Relaxed structures: amorphous Hf40Ta29Si16Zr15 oxide

A learned potential made each cell by melting and quenching, and DFT then relaxed it at 0 K.

A cell of the glass, with its volume free (Hf13O71Si5Ta10Zr5), relaxed in r2SCAN+rVV10:
104
Lattice="10.9232 0 0 0 10.9232 0 0 0 10.9232" pbc="T T T"
O 0.933 9.087 0.013
O 10.446 4.622 0.142
O 7.44 9.868 0.055
Hf 8.463 5.264 0.345
O 5.344 7.113 0.324
O 2.679 5.088 0.69
Zr 10.667 2.71 0.837
Hf 4.573 1.432 0.947
O 8.531 3.262 0.938
O 9.264 6.978 1.068
O 0.689 6.956 1.514
O 3.049 8.201 1.495
O 9.273 0.964 1.604
O 3.634 10.596 1.629
O 5.962 3.067 1.675
O 6.99 5.637 1.75
O 9.944 9.406 1.696
Si 5.905 6.817 1.813
O 6.221 0.636 1.969
O 1.101 1.406 2.077
Ta 7.546 1.963 2.066
O 3.527 2.588 2.265
Hf 2.426 6.345 2.256
O 4.56 6.163 2.545
O 6.294 8.148 2.621
Si 2.999 9.429 2.611
O 10.871 3.462 2.725
Hf 10.788 0.037 2.865
Zr 4.763 4.13 2.926
O 1.446 9.73 2.918
Hf 10.379 7.844 2.973
Hf 1.891 2.578 3.585
O 2.649 4.648 3.551
O 8.142 2.296 3.771
O 1.204 6.935 3.89
O 8.824 7.156 3.932
O 3.755 8.915 3.914
O 10.174 9.549 4.291
Hf 5.642 8.484 4.427
O 10.822 1.213 4.541
Hf 9.933 3.265 4.55
O 5.393 3.682 4.637
O 7.969 4.699 4.614
O 3.215 1.655 4.906
O 10.298 5.311 4.856
Si 8.821 6.016 5.059
O 0.984 3.475 5.187
O 5.334 6.625 5.153
O 5.364 10.41 5.246
Hf 1.38 5.512 5.385
O 7.316 8.904 5.483
O 6.386 1.537 5.764
Hf 6.974 3.46 5.9
O 1.362 9.552 6.1
Ta 10.592 10.266 6.07
Ta 4.462 1.037 6.162
O 8.769 0.408 6.315
O 2.692 6.999 6.346
O 9.02 3.085 6.355
O 3.116 4.577 6.429
Ta 7.059 10.522 6.387
O 8.486 6.445 6.569
Ta 4.445 6.18 6.718
O 9.882 8.852 6.974
O 3.517 10.636 6.989
O 5.936 4.773 7.09
O 0.465 5.544 7.144
O 4.744 7.996 7.371
Hf 2.732 8.879 7.393
O 4.378 2.685 7.597
Si 2.913 3.457 7.594
O 10.867 0.596 7.7
O 1.93 2.2 7.701
O 5.796 0.316 7.757
Zr 9.196 1.843 7.958
O 7.143 2.817 8.058
Hf 8.599 7.743 8.097
O 7.496 9.581 8.057
O 4.611 5.728 8.753
O 1.814 10.183 8.806
Ta 5.789 3.835 8.905
O 2.41 4.387 8.893
Zr 0.07 4.967 8.922
O 10.475 2.957 8.954
O 6.84 7.345 8.963
Ta 1.347 1.085 9.188
O 3.117 8.042 9.303
O 9.344 6.203 9.402
O 8.388 0.722 9.464
Ta 5.082 7.534 9.464
Ta 6.546 10.731 9.536
O 1.019 6.568 9.713
O 9.623 8.754 9.686
O 5.019 9.528 9.902
O 6.947 4.707 9.987
O 3.002 0.756 10.328
O 5.874 1.414 10.267
O 4.303 3.386 10.342
O 10.899 0.835 10.503
Si 2.779 3.97 10.477
O 1.613 2.832 10.642
Zr 2.833 9.596 10.641
Ta 10.776 7.517 10.762
Hf 9.344 10.355 10.886

A cell of the glass, with its volume free (Hf13O66Si5Ta8Zr5), relaxed in r2SCAN+rVV10:
97
Lattice="10.8873 0 0 0 10.8873 0 0 0 10.8873" pbc="T T T"
O 5.556 1.827 0.13
O 6.56 7.631 0.19
O 9.467 2.596 0.316
O 4.33 6.451 0.37
Si 10.828 5.575 0.559
O 3.052 9.495 0.666
O 8.582 0.135 0.92
O 0.615 7.015 0.918
Hf 7.4 9.345 0.902
Hf 2.688 7.493 1.026
O 1.024 4.477 1.13
O 6.282 4.666 1.055
O 9.076 8.357 1.119
Hf 2.252 2.82 1.161
O 0.825 1.457 1.463
O 5.549 10.445 1.519
O 9.608 5.471 1.598
O 7.487 2.254 1.7
Hf 5.864 6.639 1.877
Hf 1.895 10.603 1.918
Hf 9.802 1.291 2.046
O 10.779 10.234 2.123
Hf 8.188 4.124 2.22
O 3.423 1.292 2.303
Zr 5.642 1.359 2.33
Zr 10.483 8.21 2.454
O 4.231 7.724 2.566
O 2.476 5.947 2.749
O 6.812 8.495 2.732
O 1.797 8.679 2.715
O 9.964 3.271 2.924
O 7.452 5.898 2.97
O 2.131 3.311 3.167
Zr 0.597 4.738 3.323
Si 3.653 6.601 3.656
O 5.019 5.723 3.798
O 0.109 6.628 3.819
O 6.898 0.98 3.874
O 1.84 0.139 3.961
O 9.625 0.732 4.013
O 4.941 2.438 4.03
O 9.101 8.185 4.006
O 7.487 3.644 4.082
Si 7.528 8.551 4.191
Hf 3.025 1.949 4.382
Hf 6.975 5.492 4.928
O 3.167 7.35 5
Ta 0.07 0.294 5.138
Zr 2.501 9.233 5.082
O 7.462 9.837 5.146
Ta 6.651 2.244 5.218
O 0.477 9.272 5.2
O 1.022 1.983 5.327
O 6.774 7.52 5.258
O 0.752 4.635 5.36
O 3.547 0.151 5.677
O 8.798 5.663 5.666
Zr 10.189 7.025 5.727
O 3.205 3.407 5.88
O 5.969 4.162 6.128
O 8.172 1.989 6.39
O 5.583 1.361 6.528
Ta 1.298 3.424 6.693
O 10.214 0.401 6.849
O 9.07 8.29 6.775
Si 4.633 0.117 6.944
Ta 7.294 8.968 6.934
O 5.382 9.6 6.91
O 2.416 9.087 7.097
O 0.806 6.756 7.185
Hf 4.365 4.468 7.326
Si 8.809 0.955 7.453
O 1.848 1.683 7.669
O 10.547 3.409 7.69
O 3.897 6.474 7.676
O 7.847 10.594 7.779
Ta 2.303 7.462 8.013
O 2.423 4.116 8.159
O 6.788 7.618 8.17
O 4.054 0.463 8.472
O 4.673 2.906 8.553
O 9.104 1.589 8.945
O 5.504 5.161 9.032
Ta 2.946 2.159 9.067
O 4.381 8.849 9.414
Hf 5.374 7.187 9.461
Ta 10.294 3.206 9.576
O 7.266 3.274 9.759
O 2.134 7.411 9.84
O 1.125 2.714 10.03
O 10.361 5.084 9.968
O 6.653 10.489 10.16
Ta 5.566 3.8 10.371
Hf 4.531 10.522 10.436
Hf 7.608 1.425 10.544
O 2.904 1.042 10.658
O 3.604 3.57 10.757

A cell of the glass, with its volume free (Hf12O67Si5Ta10Zr4), relaxed in r2SCAN+rVV10:
98
Lattice="10.8177 0 0 0 10.8177 0 0 0 10.8177" pbc="T T T"
O 4.944 1.866 0.008
O 0.307 2.73 0.116
Hf 1.922 8.066 0.087
Ta 6.325 9.479 0.137
O 2.477 1.017 0.176
Hf 2.5 3.184 0.269
O 0.35 6.861 0.439
Zr 0.531 0.234 0.486
O 4.233 4.231 0.565
Hf 10.757 4.907 0.724
O 3.339 6.852 0.759
Ta 4.995 6 1.016
O 8.921 6.035 0.971
O 7.856 8.672 0.957
O 7.064 1.975 1.247
O 5.122 10.287 1.314
O 1.946 9.613 1.403
Ta 5.333 2.886 1.687
O 9.813 0.43 1.784
O 6.365 4.496 1.822
O 9.481 3.777 1.862
O 1.683 4.581 1.889
O 3.529 2.27 2.079
O 6.408 6.877 2.167
Zr 3.255 0.167 2.272
O 1.314 1.02 2.445
Hf 8.725 2.023 2.36
Hf 8.108 5.19 2.68
O 4.132 5.492 2.802
Si 2.509 5.408 3.064
O 4.593 8.635 3.349
O 2.028 6.939 3.367
O 5.637 2.624 3.57
O 9.228 6.507 3.671
Hf 0.135 10.805 3.705
O 8.128 3.367 3.822
Ta 6.009 7.505 3.876
O 10.163 9.012 3.908
O 2.196 10.065 4.022
O 4.396 0.482 4.1
O 9.312 1.119 4.159
O 2.171 4.583 4.436
O 7.552 8.442 4.363
O 6.811 5.681 4.47
Si 9.147 7.896 4.472
Hf 2.996 8.227 4.543
Si 5.494 1.539 4.75
O 10.373 3.271 5.214
O 4.679 6.997 5.204
O 6.994 1.272 5.3
Ta 8.614 2.409 5.528
O 0.755 0.581 5.589
Hf 2.864 0.57 5.688
Ta 1.097 4.046 5.919
Si 6.569 4.997 5.936
O 4.991 4.445 5.979
O 4.573 1.806 6.073
O 9.396 7.662 6.053
O 3.601 9.543 6.11
O 2.543 7.225 6.333
O 2.42 2.594 6.368
O 7.626 3.863 6.355
O 0.352 5.642 6.54
Ta 4.049 6.115 6.846
O 6.512 6.194 7.052
O 9.419 1.717 7.185
O 0.706 9.006 7.178
O 2.614 4.839 7.284
Hf 10.806 0.193 7.448
Si 9.998 8.312 7.39
Ta 4.046 3.224 7.547
O 2.426 0.224 7.743
O 9.286 9.749 7.672
O 0.448 3.479 7.843
Zr 2.695 8.811 7.827
O 4.529 7.552 8.06
O 5.389 2.133 8.349
O 4.715 4.945 8.384
Hf 0.75 5.655 8.533
O 10.105 7.241 8.607
Ta 6.143 6.702 8.979
O 1.932 7.26 8.981
O 3.009 2.653 9.085
Ta 10.129 2.799 9.177
O 7.654 7.721 9.241
O 0.054 0.931 9.31
Hf 3.695 0.638 9.443
O 5.474 10.497 9.384
O 8.294 2.651 9.477
O 9.991 4.733 9.63
O 2.938 9.525 9.729
Hf 6.702 1.518 9.843
O 1.654 4.755 10.148
O 6.259 5.48 10.352
O 7.68 10.745 10.392
O 5.402 7.773 10.551
O 10.767 9.25 10.583
Zr 9.274 7.759 10.679

A cell of the glass, with its volume free (Hf13O66Si5Ta8Zr5), relaxed in r2SCAN+rVV10:
97
Lattice="10.6506 0 0 0 10.6506 0 0 0 10.6506" pbc="T T T"
O 8.043 10.632 0.124
O 1.292 0.7 0.363
O 6.67 2.636 0.544
Hf 4.614 2.739 0.568
O 5.273 7.391 0.564
O 4.456 4.713 0.655
Hf 0.773 5.529 0.814
O 6.724 5.442 1.091
Zr 3.113 10.616 1.143
Ta 10.493 10.24 1.189
O 9.816 6.911 1.29
O 5.076 0.92 1.508
O 2.786 2.61 1.516
Hf 7.049 0.8 1.614
O 9.783 1.398 1.613
O 2.077 6.617 1.718
O 8.384 3.933 1.95
O 1.337 9.524 2.098
O 0.27 4.18 2.154
Ta 5.5 8.138 2.349
O 6.592 9.639 2.308
O 3.85 9.149 2.368
O 9.36 9.468 2.481
Ta 9.809 2.836 2.816
O 7.085 7.091 2.914
O 5.752 3.664 2.999
Ta 6.987 5.048 2.989
Si 2.587 2.363 3.132
O 3.237 0.863 3.211
Zr 2.328 7.834 3.235
O 7.857 1.668 3.257
O 4.336 6.911 3.314
Zr 9.142 7.671 3.338
O 1.011 2.202 3.564
O 0.399 7.277 4.006
O 3.263 3.439 4.116
O 8.64 5.408 4.141
O 5.221 8.967 4.576
O 5.549 1.431 4.655
O 9.628 2.895 4.711
O 5.99 5.515 4.652
Ta 4.167 10.548 4.725
Si 7.2 1.627 4.762
O 2.523 9.546 4.803
Hf 5.031 3.698 5.08
O 8.768 8.406 5.067
O 2.653 7.07 5.209
O 7.214 3.169 5.345
Hf 4.735 6.978 5.412
O 7.895 0.464 5.571
O 2.519 1.348 5.648
O 0.278 4.78 5.744
Zr 0.903 2.476 5.772
Ta 8.884 4.516 5.853
Hf 0.833 6.818 6.018
O 0.141 0.639 6.224
O 4.087 5.216 6.193
Hf 9.234 9.856 6.354
O 4.249 10.563 6.611
O 0.392 8.731 6.651
Hf 1.913 10.185 6.682
O 4.535 2.975 6.938
O 7.422 5.092 6.872
O 5.744 7.297 7.117
O 9.649 3.164 7.213
O 9.567 6.105 7.216
O 1.696 3.372 7.616
O 1.786 5.937 7.646
O 8.062 8.821 7.629
O 2.976 8.619 7.692
Hf 3.368 4.625 7.929
Hf 7.495 6.805 7.919
O 8.882 0.593 8.09
Hf 4.334 1.356 8.073
O 2.218 0.818 8.237
Si 9.195 2.133 8.441
Zr 0.227 4.796 8.415
O 6.157 0.983 8.561
Hf 7.32 10.151 9.012
O 7.953 2.933 9.079
Ta 4.006 8.172 9.14
O 5.616 9.077 9.171
O 3.819 3.161 9.305
O 4.182 6.193 9.277
O 10.508 2.294 9.353
O 6.553 5.355 9.452
Hf 1.826 2.174 9.691
O 0.268 6.637 9.691
O 8.261 7.386 9.752
O 1.557 4.328 9.993
O 3.734 1.067 10.155
O 9.523 4.676 10.214
Si 9.721 7.51 10.392
O 10.226 9.069 10.38
O 3.08 9.02 10.469
Ta 7.778 4.142 10.56
Si 5.353 5.837 10.608

A cell of the glass, with its volume free (Hf12O69Si5Ta10Zr5), relaxed in r2SCAN+rVV10:
101
Lattice="11.0473 0 0 0 11.0473 0 0 0 11.0473" pbc="T T T"
O 6.589 0.653 0.098
O 3.053 5.059 0.241
Hf 2.593 0.174 0.659
O 5.388 5.968 0.725
O 9.215 1.481 0.797
O 0.61 0.951 1.03
O 0.145 6.124 1.208
O 5.286 8.684 1.167
O 10.306 9.223 1.201
O 5.139 2.593 1.297
Zr 0.978 8.087 1.256
O 2.76 2.317 1.38
Si 3.888 5.811 1.441
O 7.785 9.332 1.526
Ta 6.269 10.492 1.571
O 4.343 10.901 1.639
O 7.784 4.402 1.667
Hf 7.13 2.486 1.789
O 3.006 7.176 1.762
Si 10.432 1.618 1.911
O 2.304 9.517 1.927
Hf 9.689 5.151 2.137
O 10.677 3.167 2.435
O 8.763 6.869 2.715
Ta 9.154 8.712 2.71
O 7.029 0.672 2.761
O 3.886 4.887 2.802
Ta 4.027 8.786 2.772
Ta 4.07 2.834 2.948
O 10.094 0.505 3.02
O 0.047 7.993 3.243
O 5.965 3.384 3.266
O 5.766 9.682 3.401
O 4.743 7.227 3.516
O 8.297 2.638 3.693
O 2.18 3.038 3.811
O 4.271 1.259 3.943
O 10.887 5.261 3.904
O 8.693 9.706 4.195
Ta 0.494 3.441 4.42
O 3.525 9.609 4.413
Hf 8.908 0.769 4.638
Hf 4.368 5.753 4.846
O 2.398 6.371 4.838
Ta 0.703 7.089 4.835
Zr 5.37 11.009 4.902
O 10.564 2.016 5.013
Hf 6.919 3.42 5
O 4.579 3.646 5.199
O 6.841 1.275 5.352
O 6.359 5.537 5.422
O 1.234 8.681 5.59
O 8.67 4.363 5.797
O 4.799 7.61 6.116
O 0.922 4.103 6.199
Zr 3.131 8.915 6.317
O 10.936 6.487 6.44
O 9.148 0.129 6.566
O 4.615 10.449 6.739
O 3.273 1.867 7.123
O 6.646 3.329 7.138
O 4.179 5.333 7.076
Hf 6.195 6.628 7.106
Zr 4.553 3.29 7.302
Si 0.388 5.176 7.262
O 7.681 7.879 7.454
Ta 8.488 4.024 7.577
O 9.391 2.429 7.738
O 2.272 10.114 7.815
O 2.763 7.594 7.87
Si 9.242 0.839 7.994
O 10.19 4.795 8.237
Hf 3.709 0.422 8.37
O 1.436 5.464 8.466
O 7.587 5.284 8.707
O 7.832 0.843 8.854
O 5.332 1.597 8.892
Hf 3.393 5.944 8.908
O 10.478 0.481 8.98
O 5.417 6.424 9.015
O 3.632 3.862 9.151
Ta 8.295 8.125 9.241
O 9.848 7.157 9.322
Hf 2.26 8.879 9.418
O 6.326 9.031 9.527
Si 6.709 1.537 9.761
O 2.611 1.442 9.949
O 8.934 9.694 9.916
O 3.62 10.213 10.119
Zr 11.036 5.692 10.163
O 3.651 7.574 10.239
O 7.077 3.021 10.398
O 1.18 7.389 10.374
O 0.825 3.72 10.489
Ta 5.531 7.764 10.566
Ta 2.546 3.208 10.701
O 7.449 7.095 10.701
O 1.097 9.961 10.707
Hf 7.316 5.029 10.808
Hf 10.275 10.885 10.815
O 9.304 5.046 11.015

A cell of the glass, with its volume free (Hf13O69Si5Ta10Zr4), relaxed in r2SCAN+rVV10:
101
Lattice="10.8032 0 0 0 10.8032 0 0 0 10.8032" pbc="T T T"
O 5.078 5.456 0.07
O 3.124 8.89 0.093
Hf 3.467 2.379 0.236
Si 10.273 8.046 0.164
O 7.42 0.576 0.326
O 10.237 0.926 0.547
O 2.418 4.051 0.576
O 0.745 8.97 0.647
Hf 6.583 2.556 0.692
O 5.067 0.967 0.773
Si 6.108 10.495 0.804
O 2.205 0.882 1.118
O 1.66 6.463 1.193
O 6.729 7.207 1.447
O 9.729 7.173 1.417
Ta 8.18 6.049 1.529
O 6.923 4.485 1.595
O 4.222 7.102 1.784
Ta 2.34 8.175 1.815
O 4.689 3.188 1.875
O 10.058 3.702 2.044
Hf 5.11 5.142 2.128
Hf 9.561 1.795 2.175
Zr 1.026 4.529 2.235
O 6.464 9.951 2.286
O 7.503 2.178 2.455
Si 1.746 0.631 2.672
O 4.002 9.351 2.651
O 1.615 9.815 2.863
Hf 5.756 8.267 3.043
O 2.301 3.159 3.069
O 0.451 1.411 3.229
O 8.7 0.218 3.34
O 8.617 5.601 3.34
O 2.403 7.661 3.663
O 2.964 0.802 3.794
O 0.715 5.6 3.778
O 5.985 6.188 3.783
O 5.498 1.834 4.08
Ta 3.807 2.69 4.147
O 4.233 4.591 4.139
O 10.31 8.285 4.09
O 7.573 8.09 4.23
Ta 7.369 1.414 4.272
Ta 3.188 9.575 4.448
O 9.094 2.402 4.51
Hf 8.999 9.567 4.743
O 4.621 8.23 4.849
Ta 7.974 6.305 4.92
Zr 0.826 7.165 5.003
O 7.089 10.542 5.221
O 10.503 0.128 5.361
Hf 4.595 6.213 5.413
O 1.722 9.193 5.533
Ta 10.696 2.036 5.613
O 1.003 3.545 5.672
O 7.618 4.522 5.721
O 2.598 6.119 5.833
O 9.59 6.31 5.878
O 3.96 10.586 5.933
O 3.457 2.618 6.02
O 7.033 1.989 6.216
O 6.464 6.763 6.318
O 9.227 9.383 6.721
O 1.381 1.104 6.827
Hf 2.4 4.408 6.864
Hf 0.369 9.849 7.026
O 9.613 2.382 7.067
O 4.471 5.051 7.068
O 0.511 7.798 7.099
Hf 6.589 0.088 7.226
Ta 7.891 3.423 7.154
Ta 3.219 0.718 7.443
O 6.283 9.003 7.708
Si 6.757 7.479 7.79
Hf 10.074 6.502 7.931
O 5.004 0.998 8.005
O 0.968 5.254 7.996
O 8.269 7.216 8.199
O 2.509 9.906 8.217
O 6.534 4.028 8.281
O 7.974 0.694 8.429
O 9.15 4.503 8.35
O 3.066 3.968 8.851
O 5.805 6.695 8.867
Ta 4.873 4.785 9.021
O 0.111 10.427 9.017
O 2.743 1.277 9.449
O 3.346 6.481 9.414
O 0.051 7.046 9.789
Hf 9.089 0.096 9.962
Si 9.257 4.183 9.978
Zr 1.684 5.417 9.963
O 5.137 3.091 10.075
Hf 1.826 10.365 10.126
O 8.357 2.906 10.435
O 0.005 4.254 10.383
Zr 4.749 7.547 10.517
O 9.073 8.994 10.456
O 8.5 5.5 10.569
O 5.767 9.286 10.607
